Relaxed surfaces of MgAlGaO4 (P4122)

Miller indices refer to the conventional cell with roughly a = 5.8 Å, c = 8.1 Å. A slab's termination, or an adsorbate's site, needn't be the most stable one. Unless it was free, the lattice is the bulk crystal's, which may come from another functional.

A (110) slab (12 Al, 12 Ga, 12 Mg and 48 O atoms), relaxed in r2SCAN:
84
Lattice="8.1072 0 0 0 8.159 0 0 0 26.5585" pbc="T T F"
O 0.106 0.875 7.964
O 6.055 7.279 7.966
O 2.087 2.851 8.096
O 4.086 5.307 8.097
O 4.053 0.776 8.194
O 6.255 2.963 8.245
Mg 0.148 3.099 8.157
Mg 6.027 5.06 8.156
O 8.027 5.196 8.242
O 2.12 7.386 8.191
Ga 6.119 1.021 8.338
Al 2.112 1.067 8.341
Ga 0.066 7.134 8.336
Al 4.073 7.093 8.341
Ga 3.088 4.079 9.097
O 2.062 1.022 10.16
O 6.056 1.246 10.2
Al 6.117 3.09 10.218
O 8.053 3.185 10.203
O 6.231 4.973 10.203
Al 0.059 5.068 10.219
O 0.12 6.912 10.199
O 4.114 7.136 10.161
Mg 4.067 1.04 10.285
O 4.202 3.11 10.296
O 1.973 5.048 10.295
Mg 2.11 7.118 10.284
Ga 1.041 2.092 11.272
Ga 5.136 6.066 11.272
O 6.001 3.079 12.137
O 0.175 5.08 12.137
Mg 6.137 1.01 12.198
Mg 0.04 7.149 12.197
O 4.081 1.175 12.267
Al 4.093 3.072 12.269
O 2.193 3.18 12.285
O 3.983 4.98 12.285
Al 2.083 5.087 12.269
O 2.095 6.984 12.267
O 0.058 1.003 12.389
O 6.119 7.156 12.389
Ga 7.142 4.08 13.25
Ga 3.088 0 13.309
O 4.112 3.076 14.17
O 2.065 5.083 14.169
O 6.247 0.9 14.273
Al 0.04 1.008 14.289
O 0.028 2.905 14.291
O 6.148 5.254 14.292
Al 6.136 7.151 14.289
O 8.037 7.259 14.273
O 1.948 1.001 14.421
Mg 2.083 3.069 14.36
Mg 4.093 5.09 14.361
O 4.229 7.158 14.421
Ga 5.095 1.987 15.287
Ga 1.082 6.172 15.287
O 0.148 0.969 16.262
Al 2.063 0.989 16.34
Mg 0.013 3.039 16.273
Mg 6.164 5.12 16.274
Al 4.112 7.17 16.34
O 6.027 7.19 16.263
O 3.999 0.894 16.355
O 2.003 2.833 16.358
O 6.115 3.057 16.399
O 0.06 5.102 16.398
O 4.173 5.327 16.36
O 2.178 7.265 16.355
Ga 7.141 0 17.461
Al 6.166 3.013 18.218
Ga 2.065 3.058 18.22
Al 0.019 5.145 18.218
Ga 4.119 5.105 18.222
O 2.202 1.116 18.314
O 3.974 7.043 18.316
Mg 4.201 0.981 18.402
O -0.001 3.303 18.364
O 6.174 4.853 18.368
Mg 1.974 7.178 18.402
O 6.141 1.228 18.462
O 0.033 6.932 18.461
O 4.159 3.205 18.594
O 2.001 4.96 18.592

A (110) slab (12 Al, 12 Ga, 12 Mg and 48 O atoms), relaxed in r2SCAN with the first 28 atoms held:
84
Lattice="8.1072 0 0 0 8.159 0 0 0 25.6585" pbc="T T F"
O 5.959 3.061 11.239
O 0.121 5.098 11.239
O 4.033 1.157 11.347
O 2.047 7.002 11.347
Mg 6.08 1.013 11.353
Al 4.054 3.051 11.368
O 2.148 3.18 11.358
O 3.932 4.979 11.358
Al 2.027 5.108 11.368
Mg 0 7.146 11.353
O 0.021 1.008 11.496
O 6.06 7.151 11.496
Ga 7.094 4.079 12.347
Ga 3.04 0 12.412
O 4.074 3.072 13.262
O 2.006 5.087 13.262
O 6.202 0.9 13.4
Al 0 1.029 13.39
O 8.087 2.923 13.411
Mg 2.027 3.066 13.406
Mg 4.054 5.093 13.406
O 6.101 5.236 13.411
Al 6.08 7.13 13.39
O 7.986 7.259 13.4
O 1.905 1.019 13.519
O 4.175 7.14 13.519
Ga 5.067 2.007 14.419
Ga 1.013 6.152 14.419
O 3.589 0.556 7.141
O 2.491 7.603 7.141
O 0.155 1.028 7.171
O 2.038 2.911 7.24
Mg 0.022 3.03 7.221
Mg 6.058 5.129 7.221
O 4.043 5.248 7.24
O 5.925 7.131 7.171
O 6.195 3.197 7.423
O 7.993 4.962 7.423
Al 1.856 1.195 7.504
Al 4.224 6.964 7.504
Ga 7.094 0 8.155
Ga 3.04 4.079 8.231
Al 6.093 3.062 9.247
Al 8.094 5.097 9.247
O 2.027 1.005 9.281
Mg 4.065 1.02 9.343
O 6.075 1.151 9.285
O 0.005 7.008 9.285
Mg 2.015 7.139 9.343
O 4.054 7.154 9.281
O 4.167 3.051 9.403
O 8 3.163 9.359
O 6.187 4.996 9.359
O 1.914 5.108 9.403
Ga 0.99 2.1 10.371
Ga 5.09 6.059 10.371
O 0.129 1.01 15.366
Mg 0.018 3.054 15.408
Mg 6.062 5.105 15.408
O 5.952 7.149 15.366
O 3.939 0.902 15.456
Al 2.033 1.022 15.452
O 2.05 2.909 15.47
O 6.087 3.084 15.514
O 8.1 5.075 15.514
O 4.03 5.25 15.47
Al 4.047 7.137 15.452
O 2.142 7.257 15.456
Ga 7.094 0 16.51
Ga 3.04 4.079 16.573
Al 6.04 3.017 17.321
Al 0.041 5.142 17.321
O 2.053 0.961 17.414
O 4.028 7.198 17.414
Mg 4.11 1.082 17.487
O 6.12 1.201 17.549
O 7.931 3.233 17.518
O 6.257 4.926 17.518
O 8.068 6.958 17.549
Mg 1.97 7.077 17.487
O 4.242 3.082 17.608
O 1.839 5.077 17.608
Ga 0.978 2.067 18.516
Ga 5.103 6.092 18.516

A (001) slab (16 Al, 16 Ga, 16 Mg and 64 O atoms), relaxed in r2SCAN:
112
Lattice="8.159 0 0 0 8.159 0 0 0 30.5344" pbc="T T F"
Ga 5.496 0.755 7.934
O 3.201 0.825 8.006
O 7.23 1.233 7.993
O 7.065 4.873 8.036
Mg 1.103 1.015 8.147
O 5.233 2.766 8.091
Mg 5.116 5.047 8.106
O 3.238 5.386 8.119
O 1.178 7.205 8.188
O 5.021 7.188 8.223
Al 7.237 3.111 8.331
Al 2.991 7.105 8.317
O 0.855 2.949 8.369
Ga 0.003 6.041 9.023
Ga 3.865 2.096 9.224
Mg 3.039 5.105 10.097
O 7.017 7.136 10.129
O 5.13 0.911 10.19
Mg 7.245 0.978 10.237
O 1.067 1.138 10.247
O 7.217 3.015 10.167
Al 1.014 3.068 10.173
O 5.099 5.197 10.196
Al 5.141 7.069 10.197
O 3.219 7.155 10.152
O 2.887 3.133 10.258
O 0.988 4.994 10.299
Ga 6.14 4.085 11.248
Ga 2.082 8.143 11.261
O 1.014 3.188 12.108
O 5.12 7.267 12.085
Al 5.124 1.028 12.223
O 7.008 0.995 12.245
O 5.079 2.907 12.213
Al 1.029 5.114 12.2
O 2.926 5.104 12.228
O 1.005 6.999 12.229
Mg 7.158 7.13 12.213
O 3.21 1.028 12.346
Mg 3.058 3.093 12.263
O 7.256 5.102 12.359
Ga 0.007 2.077 13.236
Ga 4.082 6.154 13.226
O 4.992 1.015 14.132
O 0.906 5.096 14.13
O 1.168 1.008 14.223
O 5.239 5.087 14.225
Al 3.065 1.029 14.255
O 3.081 2.924 14.287
Mg 5.101 3.061 14.262
Al 7.14 5.109 14.255
O 7.155 6.999 14.274
Mg 1.016 7.14 14.261
O 7.144 3.178 14.375
O 3.07 7.262 14.371
Ga 2.012 4.088 15.267
Ga 6.091 8.151 15.267
O 3.065 0.902 16.159
O 7.161 1.156 16.247
O 7.149 4.976 16.164
Mg 1.021 1.019 16.272
O 5.248 3.072 16.311
Al 7.145 3.05 16.28
Mg 5.095 5.098 16.273
O 3.076 5.239 16.26
Al 3.061 7.129 16.279
O 1.159 7.151 16.31
O 0.912 3.065 16.402
O 4.985 7.142 16.405
Ga 4.087 2.002 17.298
Ga 0.002 6.084 17.308
O 7.289 3.052 18.188
O 3.176 7.136 18.176
Mg 7.137 0.987 18.272
O 0.999 1.172 18.321
Al 1.045 3.051 18.312
O 2.929 3.085 18.289
Mg 3.079 5.108 18.321
O 5.084 5.239 18.306
Al 5.108 7.124 18.335
O 7.006 7.134 18.306
O 5.093 0.891 18.427
O 1.04 4.971 18.45
Ga 6.161 4.095 19.274
Ga 2.06 8.153 19.286
O 5.068 7.244 20.235
O 6.966 0.946 20.277
O 5.146 2.941 20.288
Mg 3.166 3.102 20.297
O 1.05 3.169 20.344
Al 1.062 5.169 20.338
O 1.019 7.041 20.338
Al 5.094 1.011 20.361
O 3.138 1.065 20.367
O 2.938 5.102 20.405
O 7.298 5.084 20.382
Mg 7.118 7.133 20.437
Ga 7.944 1.984 21.311
Ga 4.082 6.197 21.511
Al 3.157 0.969 22.203
O 4.934 1.131 22.165
Al 7.07 5.134 22.218
O 5.257 5.034 22.346
O 0.942 5.051 22.311
O 1.153 1.313 22.443
Mg 5.183 3.064 22.387
O 7.317 6.853 22.415
Mg 1.036 7.192 22.428
O 3.15 2.846 22.541
O 7.281 3.255 22.528
O 2.986 7.366 22.499
Ga 1.416 3.324 22.6

A (210) slab (16 Al, 16 Ga, 16 Mg and 64 O atoms), relaxed in r2SCAN:
112
Lattice="8.1072 0 0 0 12.9005 0 0 0 24.6575" pbc="T T F"
O 4.06 0.93 7.135
O 7.941 0.928 7.286
Mg 6.034 1.009 7.284
O 2.016 9.38 7.524
O 5.786 2.93 7.614
Mg 3.863 9.18 7.768
O 5.828 9.318 7.796
Ga 0.18 2.591 8.001
Al 3.963 2.59 7.978
O 2.116 2.816 7.953
Ga 3.256 12.534 8.103
O 0.137 4.448 8.214
O 3.922 4.351 8.52
O 4.182 11.068 8.525
O 7.891 11.129 8.499
Al 6.111 10.862 8.6
Al 2.058 4.539 8.697
Ga 5.944 4.481 8.656
Ga 0.986 9.725 8.914
O 2.023 6.278 8.995
Mg 0.074 6.406 9.032
O 6.112 12.8 8.985
Al 8.071 12.889 8.989
O 6.177 6.267 9.125
O 1.873 12.888 9.184
Mg 6.023 8.277 9.475
O 0.054 1.748 9.687
O 4.028 1.925 9.691
O 8.09 8.305 9.729
O 3.978 8.516 9.7
Mg 2.029 1.933 9.91
Ga 3.001 7.078 10.345
O 5.888 10.338 10.328
Ga 5.084 0.583 10.439
O 1.978 3.894 10.408
Al 3.989 10.274 10.406
O 2.106 10.442 10.406
Mg 3.975 3.88 10.547
O 5.958 4.071 10.489
O 0.081 12.306 10.904
O 3.894 12.137 10.993
Al 6.043 5.827 11.083
O 7.967 5.91 11.057
Al 1.968 12.217 11.054
O 4.119 5.817 11.191
O 6.159 7.635 11.534
Mg 8.059 1.327 11.642
Al 8.072 7.752 11.561
Ga 7.076 10.98 11.617
O 2.013 1.122 11.689
O 1.862 7.673 11.741
O 6.034 1.293 11.825
Ga 0.948 4.583 11.795
O 8.055 9.527 12.206
O 4.007 9.713 12.182
Mg 6.043 3.257 12.337
Mg 1.99 9.643 12.321
O 8.061 3.187 12.475
O 4.002 3.373 12.451
O 1.981 11.608 12.833
O 5.915 5.228 12.917
Ga 5.001 8.318 12.863
Ga 3.023 1.921 13.04
Mg 4.005 11.573 13.015
O 6.067 11.778 12.969
Al 4.018 5.148 13.097
O 2.105 5.266 13.123
O 0.065 7.083 13.467
Al 6.022 0.683 13.603
O 3.914 6.99 13.6
Al 1.989 7.073 13.574
O 7.948 0.763 13.664
O 4.134 0.595 13.753
Mg 8.029 9.02 14.111
O 1.905 8.829 14.168
O 6.032 9.006 14.249
Ga 1.03 12.318 14.218
O 6.16 2.458 14.252
O 1.834 2.562 14.329
Al 8.042 2.626 14.252
Ga 7.054 5.823 14.313
Mg 6.083 10.967 14.747
O 4.036 4.595 14.929
O 8.031 4.385 14.957
O 8.082 10.976 14.967
O 4.107 11.152 14.971
Mg 1.969 4.623 15.182
O 5.927 0.013 15.474
O 2.124 6.633 15.533
Mg 4.128 6.494 15.625
Al 4.018 0.011 15.669
O 2.059 0.1 15.672
Ga 5.04 3.175 15.743
O 6.077 6.622 15.662
Ga 1.89 8.42 16.002
Al 6.112 8.362 15.96
O 0.129 1.833 16.132
Al 2.058 2.038 16.057
O 7.976 8.55 16.138
O 3.838 1.771 16.158
O 4.19 8.452 16.444
Ga 7.309 0.366 16.555
O 6.169 10.084 16.704
Ga 4.234 10.309 16.656
Al 8.017 10.31 16.68
O 1.775 3.583 16.861
Mg 7.916 3.72 16.889
O 1.732 9.971 17.044
O 6.07 3.521 17.133
Mg 1.981 11.891 17.374
O 3.887 11.972 17.372
O 0.007 11.971 17.523
